Crystal record: Ag2HgBr4 (I-42m)

The starting structure is a guess, made by putting other elements into another crystal's structure, and relaxing or resizing it with learned potentials.

How was it computed?
Our DFT code relaxed the cell in r2SCAN, with our DFT code's soft PAW datasets, plane waves to 500 eV, Gaussian smearing of 0.02 eV. That geometry also served for TASK (VASP). A copy was also relaxed with the hybrid HSE06 (our DFT code) and PBEsol (our DFT code).

Computing times, on virtual CPUs of a shared AMD EPYC server
Method | k-points | One run
r2SCAN (our DFT code) | 6×6×6 | 83 s on 1 CPU
r2SCAN (VASP) | 6×6×6 | not given
PBEsol (our DFT code) | 6×6×6 | 57 s on 1 CPU
TASK (VASP) | 6×6×6 | not given
r2SCAN+SOC (our DFT code) | 6×6×6 | 58 s on 2 CPUs
HSE06 (our DFT code) | 6×6×6 | 71 s on 6 CPUs
HISS (our DFT code) | 4×4×4 | 66 s on 2 CPUs
One run is the wall time to compute the 7-atom cell from scratch, at fixed geometry with those k-points, plus any analysis of its bands, orbitals and charges, which differs between methods.

Spin-orbit coupling is left out of the properties listed below, though the crystal holds Hg. The formation energy's elemental references include the Br2 molecule. TASK is a meta-GGA for band gaps, whose exchange depends strongly on the kinetic energy density, with LDA correlation.

Where are the atoms?
The crystal is tetragonal, I-42m (No. 121), with a = 6.077 Å, c = 12.182 Å. Its sites are Br 8i (0.263, 0.263, 0.1163); Ag 4d (0, 1/2, 1/4); Hg 2a (0, 0, 0). Ag has 4 Br at 2.70 Å; Hg has 4 Br at 2.66 Å.

What is known of its stability?
At 0 K, PBEsol finds no imaginary vibration at the zone centre.

What does the calculation predict?
Property | r2SCAN | HSE06 | PBEsol | TASK
Band gap (eV) | 1.47 | 2.53 | 0.96 | 2.08
Formation energy (eV/atom) | −0.576 | −0.587 | −0.467 | n/a
Volume per atom (Å³) | 32.13 | 34.45 | 30.75 | n/a
Bulk modulus (GPa) | n/a | n/a | 11 | n/a
Harmonic-mean electron mass (m_e) | 0.310 | n/a | 0.232 | 0.491
Harmonic-mean hole mass (m_e) | 0.79 | n/a | 0.61 | 1.00
Shear modulus (GPa) | n/a | n/a | 4 | n/a

In r2SCAN the gap is direct; the valence edge is mainly Br p and Ag d. The machine-learned potential PET-MAD-S 1.6 has no result, as it relaxes the parent to another structure.